Relaxed point defects in Zr3SiO8 (I-42m)

Each is one defect in a periodic cell, named by the atoms that it adds and removes. Nearby atoms may have rearranged, and its site needn't be the most stable one. Unless it was free, the lattice is the bulk crystal's, which may come from another functional.

O in place of one Zr atom (O65Si8Zr23, charge -5, atomic moments summing to 0.9 μB), loosely relaxed in r2SCAN:
96
Lattice="-9.9327 0 0 0 -9.9327 0 -4.9663 -4.9663 10.4552" pbc="T T T"
Zr -9.906 -9.851 0.011
Zr -4.963 -9.927 -0.001
Zr -9.899 -5.018 0.049
Zr -4.909 -4.942 0.002
O -1.614 -8.611 0.737
O -6.396 -8.412 0.815
O -3.472 -6.483 0.844
O -8.268 -6.299 0.788
O -6.319 -3.447 0.793
O -1.397 -3.41 0.843
O -8.43 -1.539 0.827
O -3.481 -1.501 0.83
O -8.919 -8.98 1.492
O -0.953 -5.915 1.521
O -0.905 -0.948 1.61
O -4.022 -8.995 1.662
O -5.847 -5.889 1.676
O -3.938 -4.054 1.699
O -8.957 -4.027 1.687
O -5.907 -0.922 1.681
Zr -7.562 -9.842 2.55
Zr -2.359 -9.825 2.565
Zr -4.93 -7.449 2.601
Zr -7.52 -5.126 2.614
Zr -2.318 -5.093 2.584
Zr -9.938 -2.48 2.584
Zr -4.944 -2.5 2.585
O -8.328 -11.538 3.438
O -3.398 -11.412 3.5
O -6.492 -8.353 3.472
O -3.384 -6.548 3.516
O -6.525 -3.468 3.461
O -11.509 -3.406 3.486
O -11.409 -8.489 3.595
O -8.428 -6.452 3.676
O -10.792 -11.027 4.223
O -5.944 -10.965 4.335
O -8.651 -9.195 4.324
O -4.027 -8.895 4.32
O -5.91 -5.979 4.294
O -8.993 -3.907 4.343
O -4.017 -3.89 4.343
O -11.086 -5.8 4.399
Si -9.994 -9.816 5.144
Zr -7.539 -7.469 5.126
Zr -7.471 -2.465 5.13
Zr -2.491 -12.382 5.169
Si -4.988 -9.913 5.187
Zr -12.293 -7.499 5.157
Si -9.984 -4.911 5.214
Si -4.982 -4.942 5.191
O -10.218 -8.15 5.784
O -11.587 -9.536 5.904
O -6.037 -3.95 6.023
O -4.02 -10.912 6.096
O -5.984 -8.937 6.075
O -3.995 -5.902 6.099
O -10.95 -3.885 6.105
O -9.099 -10.849 6.176
O -8.991 -5.846 6.163
O -6.56 -11.446 6.847
O -6.517 -6.43 6.82
O -3.516 -3.419 6.826
O -3.477 -8.311 6.933
O -8.397 -3.345 6.869
O -11.625 -11.597 7.007
O -8.234 -8.268 7.029
O -11.538 -6.465 6.953
Zr -5.003 -12.362 7.776
Zr -9.955 -12.344 7.814
Zr -12.465 -9.886 7.839
Zr -7.435 -9.889 7.832
Zr -9.917 -7.352 7.804
Zr -5.018 -7.374 7.796
Zr -12.453 -4.892 7.795
Zr -7.475 -4.911 7.765
O -10.797 -8.996 8.609
O -10.858 -13.971 8.722
O -5.88 -13.954 8.669
O -13.985 -10.887 8.748
O -5.857 -8.992 8.748
O -8.945 -10.847 8.784
O -13.939 -5.887 8.764
O -8.947 -5.87 8.778
O -8.498 -13.367 9.492
O -13.355 -13.339 9.482
O -6.447 -11.476 9.498
O -11.321 -11.404 9.538
O -6.451 -6.455 9.497
O -13.301 -8.496 9.556
O -8.397 -8.47 9.599
O -11.37 -6.446 9.559
Si -12.366 -12.374 10.412
Si -7.452 -12.441 10.401
Si -12.361 -7.456 10.429
Si -7.406 -7.431 10.434

O in place of one Si atom (O65Si7Zr24, charge +2), loosely relaxed in r2SCAN:
96
Lattice="-9.9327 0 0 0 -9.9327 0 -4.9663 -4.9663 10.4552" pbc="T T T"
Zr -0.031 -9.904 0.02
Si -7.522 -7.438 0.031
Zr -0.032 -4.921 0.003
Si -2.507 -2.427 0.044
O -1.532 -8.393 0.82
O -3.573 -6.406 0.795
O -6.431 -3.438 0.805
O -8.501 -1.474 0.812
O -6.527 -8.427 0.919
O -8.531 -6.46 0.933
O -1.485 -3.397 0.928
O -3.516 -1.444 0.938
O -4.107 -8.911 1.597
O -1.038 -5.836 1.62
O -8.97 -4.036 1.644
O -5.914 -0.937 1.635
O -5.962 -5.873 1.69
O -4.051 -3.993 1.696
O -9.056 -8.998 1.827
O -0.951 -0.875 1.842
Zr -2.623 -9.867 2.521
Zr -10.046 -7.359 2.52
Zr -7.422 -9.937 2.584
Zr -5.038 -7.406 2.599
Zr -2.511 -4.866 2.637
Zr -9.891 -2.483 2.563
Zr -4.948 -2.431 2.616
Zr -7.527 -5.042 2.657
O -1.657 -8.343 3.426
O -8.231 -1.667 3.39
O -3.472 -6.458 3.496
O -6.425 -3.528 3.503
O -3.301 -11.453 3.601
O -6.514 -8.421 3.599
O -8.439 -6.677 3.596
O -11.422 -3.382 3.597
O -5.903 -10.972 4.307
O -3.966 -8.958 4.304
O -10.932 -5.969 4.309
O -8.871 -4.086 4.321
O -5.97 -5.984 4.372
O -3.921 -3.982 4.37
O -10.321 -11.381 4.747
O -9.905 -9.255 4.665
O -8.58 -9.399 4.795
Zr -2.511 -7.413 5.13
Zr -7.378 -2.587 5.121
Si -4.943 -9.955 5.212
Si -9.917 -5.015 5.231
Si -4.946 -4.98 5.223
Zr -7.348 -7.42 5.321
Zr -12.45 -2.549 5.316
O -9.368 -11.549 5.649
O -10.571 -8.725 5.768
O -4.013 -10.984 6.132
O -5.885 -8.932 6.134
O -8.922 -6.007 6.129
O -3.946 -6.002 6.08
O -10.918 -4.021 6.125
O -5.925 -3.956 6.089
O -6.645 -11.436 6.829
O -3.289 -8.466 6.832
O -11.518 -11.464 6.937
O -11.458 -6.565 6.865
O -8.37 -3.455 6.877
O -8.286 -8.35 7.008
O -6.427 -6.481 6.951
O -3.45 -3.463 6.954
Zr -9.938 -12.472 7.811
Zr -5.04 -12.406 7.791
Zr -4.841 -7.49 7.784
Zr -9.873 -7.421 7.836
Zr -12.401 -5.032 7.839
Zr -12.468 -10.021 7.932
Zr -7.375 -9.885 7.929
Zr -7.443 -4.974 7.877
O -9.051 -10.829 8.599
O -10.873 -8.982 8.655
O -14.002 -5.895 8.735
O -10.949 -13.914 8.797
O -5.933 -13.914 8.763
O -14.057 -10.891 8.8
O -5.893 -8.88 8.835
O -9.018 -5.875 8.798
O -8.5 -13.371 9.511
O -6.537 -11.348 9.52
O -13.402 -8.446 9.516
O -11.465 -6.407 9.52
O -13.487 -13.413 9.639
O -11.513 -11.363 9.619
O -8.46 -8.418 9.628
O -6.518 -6.332 9.661
Zr -9.997 -14.86 10.423
Si -7.519 -12.366 10.402
Zr -9.977 -9.894 10.425
Si -12.428 -7.43 10.412

O in place of one Si atom (O65Si7Zr24, charge -2), loosely relaxed in r2SCAN:
96
Lattice="-9.9327 0 0 0 -9.9327 0 -4.9663 -4.9663 10.4552" pbc="T T T"
Zr -9.9 -9.94 0.019
Si -2.468 -7.464 0.026
Si -7.453 -7.428 0.021
Zr -0.043 -4.945 0.009
O -6.488 -3.487 0.84
O -1.559 -3.524 0.849
O -6.425 -8.414 0.875
O -1.432 -8.433 0.886
O -3.497 -6.486 0.895
O -8.474 -6.448 0.886
O -8.412 -1.455 0.9
O -3.482 -1.495 0.876
O -4.074 -4.048 1.643
O -0.941 -0.972 1.594
O -4.021 -9.017 1.697
O -5.937 -5.912 1.685
O -0.963 -5.914 1.671
O -9.051 -3.99 1.692
O -5.911 -0.944 1.666
O -8.981 -9.014 1.753
Zr -7.434 -9.998 2.635
Zr -9.957 -7.455 2.638
Zr -4.996 -7.491 2.599
Zr -2.537 -5.004 2.553
Zr -7.511 -4.939 2.595
Zr -5.019 -2.529 2.583
Zr -2.444 -10.028 2.664
Zr -10.006 -2.42 2.729
O -3.594 -11.485 3.537
O -11.545 -8.386 3.502
O -6.566 -8.403 3.545
O -8.371 -6.482 3.519
O -3.471 -6.506 3.524
O -11.49 -3.582 3.522
O -6.546 -3.417 3.524
O -8.44 -11.42 3.631
O -11.185 -11.172 4.087
O -3.994 -8.919 4.336
O -10.915 -6.009 4.349
O -3.99 -3.984 4.314
O -6.007 -10.901 4.367
O -9.064 -8.565 4.428
O -5.964 -5.966 4.367
O -8.931 -3.989 4.358
Zr -2.46 -2.475 5.133
Si -4.956 -9.937 5.227
O -9.921 -9.402 5.221
Zr -2.497 -7.41 5.193
Si -9.92 -5 5.227
Si -4.953 -4.973 5.227
Zr -7.451 -12.406 5.323
Zr -7.413 -7.408 5.261
O -10.778 -8.573 6.017
O -3.908 -10.905 6.086
O -5.908 -8.907 6.112
O -8.928 -6.011 6.107
O -3.944 -5.967 6.089
O -10.906 -3.984 6.094
O -5.911 -3.974 6.134
O -8.67 -11.18 6.369
O -11.411 -11.426 6.827
O -6.324 -11.479 6.915
O -8.301 -8.392 6.949
O -3.346 -8.407 6.909
O -11.475 -6.485 6.933
O -6.444 -6.503 6.928
O -8.351 -3.586 6.928
O -3.368 -3.42 6.931
Zr -9.847 -12.375 7.72
Zr -12.435 -10.019 7.823
Zr -7.494 -10.047 7.799
Zr -9.896 -7.473 7.811
Zr -4.928 -7.51 7.848
Zr -4.907 -12.48 7.864
Zr -12.36 -4.959 7.862
Zr -7.4 -5.023 7.903
O -10.898 -9.011 8.702
O -5.873 -13.98 8.81
O -10.829 -13.922 8.762
O -13.972 -10.881 8.785
O -5.922 -9.017 8.756
O -13.944 -5.914 8.769
O -8.987 -5.915 8.781
O -9.014 -10.906 8.857
O -8.393 -13.453 9.599
O -13.395 -13.421 9.613
O -11.481 -11.378 9.562
O -6.48 -11.42 9.577
O -13.459 -8.413 9.579
O -8.518 -8.434 9.562
O -6.461 -6.48 9.561
O -11.419 -6.438 9.574
Zr -9.908 -14.875 10.446
Zr -9.983 -9.943 10.436
Si -7.484 -7.465 10.428
Si -12.433 -7.426 10.436

O in place of one Si atom (O65Si7Zr24, charge -4), loosely relaxed in r2SCAN:
96
Lattice="-9.9327 0 0 0 -9.9327 0 -4.9663 -4.9663 10.4552" pbc="T T T"
Si -2.445 -7.555 0.019
Zr -9.933 -5.031 0.012
Si -7.458 -2.53 0.002
Zr -4.969 -0.041 0.018
O -6.447 -3.553 0.841
O -1.539 -3.62 0.82
O -1.476 -8.593 0.859
O -6.428 -8.496 0.853
O -8.401 -6.512 0.894
O -3.429 -6.546 0.908
O -8.437 -1.551 0.893
O -3.494 -1.592 0.871
O -8.975 -9.054 1.62
O -0.938 -1.063 1.56
O -3.973 -9.083 1.693
O -5.862 -5.959 1.665
O -0.883 -6.013 1.672
O -9.009 -4.063 1.715
O -4.026 -4.099 1.669
O -5.911 -0.964 1.705
Zr -4.812 -7.488 2.595
Zr -2.407 -5.04 2.552
Zr -7.373 -4.921 2.576
Zr -4.934 -2.508 2.593
Zr -2.318 -10.003 2.673
Zr -7.442 -9.859 2.711
Zr -9.784 -7.535 2.724
Zr -9.914 -2.442 2.726
O -3.535 -11.407 3.548
O -11.48 -8.333 3.451
O -6.366 -8.31 3.497
O -11.492 -3.536 3.492
O -6.522 -3.36 3.5
O -8.37 -11.424 3.585
O -3.397 -6.458 3.572
O -8.369 -6.322 3.566
O -11.06 -11.164 4.076
O -8.662 -8.716 4.117
O -3.982 -8.845 4.339
O -10.889 -5.949 4.335
O -5.946 -5.873 4.339
O -4.004 -3.873 4.331
O -5.996 -10.839 4.385
O -8.961 -3.869 4.392
Zr -12.359 -12.347 5.136
Zr -7.441 -7.429 5.145
Si -4.95 -9.861 5.216
Si -9.928 -4.936 5.221
Si -4.954 -4.892 5.231
Zr -7.489 -12.322 5.307
Zr -12.37 -7.444 5.266
O -11.667 -9.343 5.815
O -10.57 -8.39 5.899
O -3.922 -10.824 6.094
O -5.938 -8.863 6.1
O -8.941 -5.936 6.114
O -3.938 -5.854 6.105
O -10.942 -3.948 6.085
O -5.956 -3.903 6.115
O -8.754 -11.082 6.332
O -11.499 -11.538 6.936
O -6.383 -11.43 6.924
O -8.304 -8.305 6.931
O -6.474 -6.444 6.879
O -8.372 -3.503 6.94
O -3.444 -3.37 6.905
O -3.474 -8.267 7.022
O -11.494 -6.408 6.976
Zr -7.573 -9.977 7.738
Zr -9.908 -12.373 7.774
Zr -12.486 -9.94 7.779
Zr -9.953 -7.442 7.81
Zr -7.474 -5.008 7.847
Zr -12.46 -4.904 7.829
Zr -4.986 -12.463 7.869
Zr -5.073 -7.488 7.875
O -10.857 -9.062 8.642
O -5.885 -14.05 8.767
O -10.848 -13.979 8.752
O -13.954 -10.931 8.787
O -5.933 -9.095 8.755
O -13.943 -5.963 8.791
O -8.985 -5.937 8.797
O -8.957 -10.944 8.881
O -8.503 -8.493 9.545
O -6.469 -6.563 9.544
O -13.383 -13.453 9.563
O -8.424 -13.482 9.59
O -6.401 -11.55 9.603
O -11.408 -11.441 9.577
O -13.409 -8.525 9.61
O -11.391 -6.525 9.606
Si -12.385 -12.455 10.446
Zr -9.942 -9.978 10.438
Si -7.476 -7.543 10.434
Zr -14.873 -5.04 10.449

O in place of one Si atom (O65Si7Zr24, charge -6), loosely relaxed in r2SCAN:
96
Lattice="-9.9327 0 0 0 -9.9327 0 -4.9663 -4.9663 10.4552" pbc="T T T"
Zr -9.848 -4.984 0.003
Zr -4.924 -5.006 0.023
Si -7.427 -2.498 0.043
Zr -4.942 -0.084 -0.001
Zr -9.874 -0.056 0.054
O -6.381 -8.478 0.846
O -3.418 -6.51 0.826
O -8.278 -6.375 0.796
O -1.45 -3.545 0.845
O -3.557 -1.654 0.791
O -1.415 -8.517 0.924
O -6.416 -3.516 0.88
O -8.421 -1.492 0.895
O -3.959 -9.132 1.639
O -0.799 -5.976 1.644
O -8.959 -8.975 1.659
O -5.821 -5.958 1.704
O -3.971 -4.112 1.705
O -8.968 -4.02 1.704
O -5.907 -0.966 1.704
O -0.951 -0.968 1.67
Zr -4.702 -7.484 2.585
Zr -2.453 -5.246 2.587
Zr -7.419 -5.004 2.608
Zr -4.932 -2.517 2.613
Zr -7.455 -9.868 2.756
Zr -2.344 -9.842 2.76
Zr -10.016 -7.599 2.766
Zr -10.016 -2.488 2.766
O -2.517 -7.438 2.954
O -3.449 -11.39 3.459
O -6.253 -8.318 3.495
O -8.478 -6.484 3.46
O -11.568 -3.684 3.493
O -6.546 -3.396 3.48
O -8.365 -11.51 3.561
O -3.981 -5.955 3.876
O -11.03 -8.842 3.979
O -11.008 -11.345 4.213
O -8.53 -8.857 4.2
O -5.951 -10.906 4.356
O -3.902 -8.931 4.372
O -10.948 -6.036 4.37
O -8.978 -3.984 4.359
O -6.293 -5.788 4.462
O -4.163 -3.64 4.469
Zr -7.468 -7.472 5.131
Si -4.957 -4.985 5.13
Zr -2.47 -2.471 5.133
Si -4.948 -9.925 5.23
Zr -12.327 -7.542 5.236
Si -9.954 -4.993 5.232
Zr -7.455 -12.423 5.3
O -3.901 -10.886 6.069
O -5.972 -8.939 6.071
O -8.99 -6.042 6.063
O -10.945 -3.974 6.075
O -4.056 -5.883 6.241
O -5.968 -3.989 6.173
O -8.71 -11.159 6.322
O -11.137 -8.735 6.4
O -11.458 -11.461 6.886
O -6.355 -11.479 6.919
O -8.411 -8.415 6.879
O -3.541 -8.371 6.91
O -11.5 -6.399 6.913
O -8.402 -3.586 6.916
O -6.56 -6.579 6.974
O -3.366 -3.376 6.971
Zr -9.884 -12.347 7.732
Zr -7.512 -9.979 7.729
Zr -12.339 -9.869 7.748
Zr -9.993 -7.521 7.746
Zr -4.918 -12.443 7.878
Zr -5.003 -7.436 7.867
Zr -7.407 -5.009 7.869
Zr -12.423 -4.924 7.861
O -10.8 -13.985 8.731
O -13.889 -10.873 8.738
O -5.878 -9.063 8.731
O -8.984 -5.973 8.731
O -5.84 -14.019 8.821
O -8.922 -10.938 8.841
O -13.92 -5.939 8.841
O -10.831 -9.031 8.858
O -11.297 -11.48 9.536
O -8.381 -8.563 9.532
O -8.334 -13.51 9.587
O -13.351 -13.421 9.597
O -6.35 -11.526 9.592
O -13.375 -8.451 9.594
O -11.402 -6.492 9.592
O -6.438 -6.507 9.6
Si -12.313 -12.425 10.435
Si -7.437 -7.547 10.433
Si -7.358 -12.505 10.453

O in place of one Si atom (O65Si7Zr24, charge +3, atomic moments summing to 0.9 μB), loosely relaxed in r2SCAN:
96
Lattice="-9.9327 0 0 0 -9.9327 0 -4.9663 -4.9663 10.4552" pbc="T T T"
Zr -0.026 -9.911 0.017
Si -7.518 -7.439 0.032
Zr -0.029 -4.916 0.005
Si -2.508 -2.43 0.042
O -1.529 -8.388 0.827
O -3.569 -6.411 0.799
O -6.437 -3.443 0.809
O -8.495 -1.472 0.82
O -6.53 -8.429 0.928
O -8.521 -6.459 0.941
O -1.481 -3.397 0.924
O -3.518 -1.448 0.936
O -4.106 -8.908 1.589
O -1.039 -5.84 1.611
O -8.963 -4.035 1.648
O -5.914 -0.943 1.636
O -5.956 -5.872 1.678
O -4.056 -3.991 1.684
O -9.064 -9 1.822
O -0.952 -0.877 1.835
Zr -2.626 -9.873 2.51
Zr -10.071 -7.375 2.499
Zr -7.434 -9.948 2.567
Zr -5.013 -7.388 2.579
Zr -7.502 -5.029 2.64
Zr -2.523 -4.865 2.618
Zr -9.908 -2.492 2.559
Zr -4.932 -2.434 2.613
O -1.662 -8.359 3.433
O -8.255 -1.649 3.407
O -3.458 -6.46 3.495
O -6.438 -3.506 3.49
O -3.3 -11.444 3.604
O -6.517 -8.4 3.596
O -8.418 -6.707 3.597
O -11.436 -3.407 3.58
O -5.92 -10.949 4.301
O -3.988 -8.946 4.296
O -10.9 -5.991 4.299
O -8.864 -4.106 4.316
O -5.971 -5.972 4.367
O -3.933 -3.98 4.359
O -10.365 -11.51 4.745
O -9.853 -9.177 4.683
O -8.532 -9.304 4.768
Zr -2.513 -7.404 5.135
Zr -7.381 -2.59 5.118
Si -4.945 -9.952 5.213
Si -9.916 -5.018 5.232
Si -4.947 -4.975 5.224
Zr -7.325 -7.406 5.348
Zr -2.532 -2.565 5.312
O -9.43 -11.614 5.66
O -10.523 -8.68 5.78
O -4.037 -10.989 6.137
O -5.883 -8.928 6.137
O -8.904 -6.001 6.123
O -3.946 -6.001 6.076
O -10.925 -4.034 6.123
O -5.933 -3.952 6.086
O -6.676 -11.436 6.829
O -3.275 -8.474 6.825
O -11.543 -11.468 6.945
O -11.455 -6.563 6.862
O -8.374 -3.454 6.874
O -8.274 -8.338 7.028
O -6.406 -6.475 6.965
O -3.456 -3.467 6.957
Zr -9.96 -12.463 7.823
Zr -5.04 -12.415 7.789
Zr -4.819 -7.487 7.793
Zr -9.881 -7.419 7.847
Zr -12.408 -5.032 7.836
Zr -12.478 -10.024 7.946
Zr -7.428 -4.973 7.889
Zr -7.379 -9.873 7.953
O -9.058 -10.824 8.6
O -10.875 -8.988 8.656
O -13.997 -5.897 8.744
O -10.954 -13.919 8.799
O -5.929 -13.914 8.772
O -14.061 -10.901 8.811
O -5.885 -8.874 8.836
O -9.01 -5.874 8.799
O -8.499 -13.367 9.505
O -6.533 -11.349 9.52
O -13.403 -8.444 9.519
O -11.461 -6.413 9.519
O -13.486 -13.412 9.642
O -11.506 -11.37 9.615
O -8.46 -8.423 9.626
O -6.522 -6.331 9.662
Zr -9.998 -14.862 10.421
Si -7.516 -12.367 10.399
Zr -9.977 -9.89 10.424
Si -12.428 -7.429 10.415

O in place of one Si atom (O65Si7Zr24, charge +1, atomic moments summing to 0.9 μB), loosely relaxed in r2SCAN:
96
Lattice="-9.9327 0 0 0 -9.9327 0 -4.9663 -4.9663 10.4552" pbc="T T T"
Zr -0.033 -9.912 0.033
Si -7.522 -7.436 0.033
Zr -0.036 -4.929 0.017
Si -2.517 -2.437 0.043
O -1.528 -8.405 0.815
O -3.563 -6.41 0.798
O -6.446 -3.441 0.808
O -8.51 -1.476 0.825
O -6.522 -8.425 0.912
O -8.531 -6.459 0.931
O -1.498 -3.419 0.915
O -3.525 -1.452 0.933
O -4.103 -8.916 1.59
O -1.027 -5.863 1.631
O -5.959 -5.869 1.68
O -8.981 -4.033 1.659
O -4.068 -3.993 1.684
O -5.918 -0.933 1.658
O -9.054 -9.002 1.822
O -0.957 -0.885 1.839
Zr -2.623 -9.874 2.522
Zr -7.428 -9.914 2.617
Zr -10.035 -7.386 2.562
Zr -5.016 -7.393 2.582
Zr -2.533 -4.894 2.607
Zr -9.912 -2.483 2.597
Zr -4.954 -2.439 2.628
Zr -7.518 -5.029 2.652
O -1.697 -8.332 3.402
O -8.244 -1.655 3.402
O -3.47 -6.462 3.51
O -6.449 -3.507 3.507
O -3.301 -11.465 3.595
O -6.451 -8.407 3.583
O -8.411 -6.658 3.577
O -11.457 -3.437 3.56
O -5.901 -10.968 4.316
O -3.942 -8.979 4.311
O -10.913 -5.987 4.308
O -8.883 -4.085 4.316
O -5.969 -5.97 4.367
O -3.936 -3.981 4.357
O -9.844 -9.088 4.603
O -10.394 -11.498 4.717
O -8.46 -9.289 4.749
Zr -2.483 -7.423 5.148
Zr -7.413 -2.567 5.135
Si -4.933 -9.957 5.217
Si -9.914 -5.023 5.228
Si -4.946 -4.974 5.225
Zr -7.346 -7.429 5.297
Zr -12.426 -2.56 5.297
O -9.399 -11.591 5.669
O -10.559 -8.585 5.769
O -4.011 -10.987 6.139
O -5.862 -8.926 6.138
O -8.913 -6.008 6.124
O -3.95 -6 6.083
O -10.919 -4.033 6.119
O -5.922 -3.95 6.094
O -6.65 -11.432 6.84
O -3.283 -8.463 6.847
O -11.478 -6.531 6.89
O -8.35 -3.476 6.89
O -3.449 -3.462 6.948
O -11.538 -11.485 6.954
O -8.26 -8.341 7.022
O -6.422 -6.487 6.954
Zr -9.921 -12.469 7.781
Zr -5.047 -12.419 7.775
Zr -4.838 -7.487 7.781
Zr -9.887 -7.44 7.789
Zr -12.473 -10.025 7.936
Zr -7.381 -9.88 7.938
Zr -12.416 -5.014 7.856
Zr -7.44 -4.993 7.887
O -9.056 -10.833 8.602
O -10.878 -8.984 8.656
O -14.009 -5.9 8.748
O -10.939 -13.907 8.786
O -5.927 -13.922 8.766
O -14.063 -10.9 8.802
O -5.887 -8.885 8.834
O -9.031 -5.895 8.786
O -8.495 -13.384 9.518
O -6.538 -11.35 9.527
O -13.409 -8.446 9.527
O -11.48 -6.396 9.542
O -13.476 -13.42 9.639
O -11.524 -11.35 9.625
O -8.462 -8.431 9.626
O -6.529 -6.338 9.667
Zr -10.002 -14.871 10.419
Si -7.514 -12.377 10.403
Zr -9.984 -9.891 10.416
Si -12.441 -7.425 10.424

O in place of one Si atom (O65Si7Zr24, charge -1, atomic moments summing to 0.9 μB), loosely relaxed in r2SCAN:
96
Lattice="-9.9327 0 0 0 -9.9327 0 -4.9663 -4.9663 10.4552" pbc="T T T"
Zr -9.898 -9.936 0.013
Si -7.457 -7.428 0.023
Si -2.476 -7.45 0.024
Zr -0.038 -4.937 0.005
O -6.479 -3.484 0.839
O -6.432 -8.415 0.882
O -1.441 -8.424 0.885
O -3.5 -6.47 0.897
O -8.476 -6.446 0.894
O -1.545 -3.508 0.854
O -8.411 -1.455 0.892
O -3.473 -1.477 0.876
O -4.068 -4.036 1.645
O -0.938 -0.963 1.602
O -4.025 -9.004 1.696
O -5.94 -5.907 1.693
O -0.969 -5.901 1.668
O -9.039 -3.994 1.694
O -5.905 -0.945 1.66
O -8.989 -9.006 1.762
Zr -7.431 -10.001 2.618
Zr -2.457 -10.016 2.644
Zr -5.011 -7.489 2.602
Zr -9.98 -7.436 2.61
Zr -7.517 -4.962 2.61
Zr -2.538 -4.982 2.563
Zr -5.015 -2.522 2.589
Zr -9.99 -2.428 2.7
O -3.565 -11.489 3.534
O -11.536 -8.386 3.509
O -8.392 -6.525 3.542
O -3.475 -6.5 3.524
O -11.49 -3.538 3.524
O -6.547 -3.425 3.524
O -8.438 -11.426 3.619
O -6.582 -8.409 3.559
O -11.166 -11.12 4.115
O -3.999 -8.918 4.335
O -10.918 -6.008 4.345
O -3.989 -3.983 4.318
O -5.998 -10.911 4.361
O -9.073 -8.705 4.447
O -5.971 -5.971 4.371
O -8.926 -4.001 4.357
Si -4.958 -9.939 5.226
O -9.924 -9.516 5.223
Zr -2.517 -7.405 5.173
Si -9.922 -5.002 5.227
Si -4.956 -4.972 5.227
Zr -2.466 -2.475 5.157
Zr -7.449 -12.407 5.299
Zr -7.399 -7.404 5.281
O -10.772 -8.706 5.998
O -3.921 -10.914 6.092
O -5.91 -8.91 6.115
O -8.927 -6.009 6.112
O -3.941 -5.97 6.084
O -10.915 -3.997 6.096
O -5.919 -3.976 6.131
O -8.69 -11.127 6.34
O -11.416 -11.428 6.837
O -6.355 -11.486 6.919
O -8.315 -8.39 6.944
O -3.335 -8.412 6.895
O -11.459 -6.528 6.91
O -6.442 -6.499 6.928
O -8.355 -3.542 6.929
O -3.369 -3.428 6.93
Zr -9.867 -12.378 7.748
Zr -12.438 -10.017 7.84
Zr -7.479 -10.031 7.815
Zr -4.916 -7.506 7.847
Zr -9.875 -7.45 7.842
Zr -12.351 -4.978 7.845
Zr -4.911 -12.47 7.859
Zr -7.398 -5 7.894
O -10.886 -9.005 8.691
O -5.876 -13.968 8.808
O -10.837 -13.926 8.76
O -13.975 -10.881 8.791
O -9.01 -10.897 8.848
O -5.917 -9.004 8.757
O -13.938 -5.91 8.758
O -8.978 -5.901 8.785
O -13.401 -13.417 9.613
O -8.403 -13.438 9.597
O -11.476 -11.381 9.567
O -6.482 -11.404 9.579
O -13.447 -8.415 9.571
O -8.507 -8.423 9.567
O -6.454 -6.465 9.558
O -11.41 -6.439 9.563
Zr -9.909 -14.867 10.449
Zr -9.981 -9.937 10.441
Si -12.424 -7.427 10.432
Si -7.473 -7.449 10.431

O in place of one Si atom (O65Si7Zr24, charge -3, atomic moments summing to 0.9 μB), loosely relaxed in r2SCAN:
96
Lattice="-9.9327 0 0 0 -9.9327 0 -4.9663 -4.9663 10.4552" pbc="T T T"
Si -2.442 -7.542 0.025
Zr -0.016 -5.021 0.021
Zr -4.961 -0.015 0.024
O -1.548 -3.615 0.825
O -6.449 -3.538 0.829
O -1.458 -8.573 0.866
O -6.402 -8.457 0.851
O -8.42 -6.509 0.895
O -3.435 -6.533 0.906
O -3.478 -1.562 0.88
O -8.436 -1.544 0.883
O -8.957 -9.055 1.637
O -0.923 -1.049 1.599
O -3.979 -9.065 1.691
O -0.895 -5.997 1.678
O -5.881 -5.938 1.654
O -4.035 -4.082 1.659
O -9.015 -4.041 1.711
O -5.921 -0.952 1.7
Zr -2.421 -5.016 2.538
Zr -4.859 -7.48 2.561
Zr -7.393 -4.922 2.583
Zr -4.953 -2.507 2.587
Zr -2.352 -10.006 2.663
Zr -7.44 -9.884 2.722
Zr -9.802 -7.532 2.696
Zr -9.915 -2.451 2.733
O -3.55 -11.422 3.54
O -11.501 -8.326 3.455
O -6.394 -8.316 3.498
O -3.438 -6.443 3.543
O -11.505 -3.505 3.49
O -6.537 -3.358 3.506
O -8.394 -11.419 3.613
O -8.387 -6.336 3.555
O -11.11 -11.121 4.142
O -8.699 -8.702 4.159
O -3.975 -8.856 4.335
O -10.933 -5.933 4.338
O -5.968 -5.88 4.334
O -4.012 -3.892 4.328
O -5.995 -10.842 4.388
O -8.973 -3.889 4.395
Zr -2.458 -12.366 5.141
Si -4.941 -9.874 5.223
Zr -7.447 -7.429 5.151
Zr -2.509 -7.379 5.187
Si -9.939 -4.951 5.23
Si -4.966 -4.909 5.22
Zr -7.479 -12.34 5.322
O -11.523 -9.297 5.819
O -10.549 -8.377 5.834
O -3.903 -10.838 6.094
O -5.92 -8.869 6.105
O -8.96 -5.971 6.115
O -3.94 -5.895 6.074
O -10.95 -3.972 6.103
O -5.95 -3.933 6.134
O -8.744 -11.1 6.336
O -11.486 -11.532 6.926
O -6.369 -11.449 6.926
O -8.31 -8.341 6.936
O -6.466 -6.472 6.898
O -8.367 -3.526 6.938
O -3.433 -3.405 6.916
O -3.419 -8.336 6.964
O -11.485 -6.487 6.95
Zr -9.885 -12.381 7.776
Zr -12.485 -9.999 7.832
Zr -7.546 -10 7.76
Zr -12.417 -4.934 7.831
Zr -4.973 -12.484 7.874
Zr -5.027 -7.513 7.856
Zr -9.892 -7.422 7.852
Zr -7.432 -5.008 7.857
O -10.852 -9.049 8.612
O -10.84 -13.976 8.755
O -5.874 -14.044 8.788
O -13.966 -10.938 8.804
O -5.921 -9.083 8.755
O -13.932 -5.965 8.767
O -8.965 -5.923 8.81
O -8.966 -10.933 8.877
O -13.374 -13.458 9.571
O -8.417 -13.471 9.59
O -6.415 -11.526 9.597
O -11.435 -11.412 9.567
O -13.407 -8.514 9.586
O -8.509 -8.466 9.551
O -6.448 -6.555 9.558
O -11.387 -6.507 9.59
Si -12.391 -12.442 10.448
Zr -9.945 -9.964 10.435
Si -12.422 -7.485 10.441
Si -7.471 -7.523 10.439
Zr -14.859 -5.048 10.454
